Relaxed structures from a DFT study of Mg on Ti's site in Ti (P63/mmc)

They can include metastable forms and reference structures, such as a clean host or a free molecule. Learned potentials proposed many of the starting structures, and made any amorphous part.

A periodic cell (MgTi95), relaxed in PBEsol:
96
Lattice="11.6032 0 0 -5.8016 10.0487 0 0 0 13.7671" pbc="T T T"
Mg 0.003 1.676 1.142
Ti 2.924 1.698 1.143
Ti 5.805 1.675 1.142
Ti 8.685 1.698 1.142
Ti -1.477 4.194 1.142
Ti 1.484 4.194 1.142
Ti 4.358 4.191 1.142
Ti 7.252 4.19 1.142
Ti -2.896 6.701 1.142
Ti 0.004 6.689 1.143
Ti 2.903 6.702 1.142
Ti 5.805 6.695 1.142
Ti -4.357 9.185 1.143
Ti -1.455 9.217 1.143
Ti 1.462 9.217 1.143
Ti 4.364 9.184 1.142
Ti 4.357 0.843 3.442
Ti 7.253 0.844 3.443
Ti 5.805 3.354 3.438
Ti -1.453 5.862 3.443
Ti 1.46 5.862 3.443
Ti 4.357 5.862 3.438
Ti 7.252 5.861 3.438
Ti -2.901 8.372 3.443
Ti 0.003 8.374 3.428
Ti 2.908 8.372 3.442
Ti 1.486 0.819 3.458
Ti 10.122 0.82 3.458
Ti 0.004 3.392 3.459
Ti 2.907 3.352 3.456
Ti 8.703 3.351 3.456
Ti 5.806 8.372 3.455
Ti 0.004 1.677 5.671
Ti 2.902 1.673 5.741
Ti 5.805 1.679 5.736
Ti 8.708 1.673 5.742
Ti -1.444 4.188 5.741
Ti 1.452 4.188 5.742
Ti 4.356 4.19 5.732
Ti 7.254 4.189 5.731
Ti -2.899 6.7 5.735
Ti 0.003 6.702 5.725
Ti 2.907 6.7 5.735
Ti 5.806 6.698 5.732
Ti -4.347 9.216 5.742
Ti -1.444 9.211 5.726
Ti 1.452 9.211 5.725
Ti 4.355 9.216 5.741
Ti 4.355 0.83 8.026
Ti 7.255 0.83 8.025
Ti 10.176 0.849 8.025
Ti 1.436 0.85 8.025
Ti 0.003 3.331 8.025
Ti 2.914 3.355 8.026
Ti 5.805 3.351 8.025
Ti 8.697 3.355 8.026
Ti -1.44 5.867 8.026
Ti 1.448 5.867 8.026
Ti 4.354 5.863 8.025
Ti 7.256 5.863 8.026
Ti -2.89 8.379 8.026
Ti 0.005 8.374 8.026
Ti 2.898 8.381 8.026
Ti 5.805 8.365 8.026
Ti 2.903 1.672 10.311
Ti 5.805 1.679 10.317
Ti 8.708 1.672 10.31
Ti -1.444 4.188 10.31
Ti 1.451 4.187 10.311
Ti 4.356 4.19 10.32
Ti 7.254 4.188 10.32
Ti -2.899 6.7 10.316
Ti 0.004 6.702 10.327
Ti 2.907 6.7 10.316
Ti 5.805 6.698 10.32
Ti -4.347 9.216 10.311
Ti -1.444 9.21 10.327
Ti 1.451 9.211 10.326
Ti 4.354 9.216 10.311
Ti 0.003 1.677 10.379
Ti 1.487 0.82 12.592
Ti 4.356 0.843 12.609
Ti 7.253 0.843 12.608
Ti 10.123 0.82 12.592
Ti 0.003 3.391 12.593
Ti 2.908 3.351 12.596
Ti 5.805 3.355 12.613
Ti 8.703 3.351 12.596
Ti -1.453 5.862 12.609
Ti 1.46 5.862 12.609
Ti 4.357 5.861 12.612
Ti 7.253 5.861 12.612
Ti -2.901 8.371 12.609
Ti 0.004 8.374 12.624
Ti 2.907 8.372 12.609
Ti 5.805 8.372 12.597
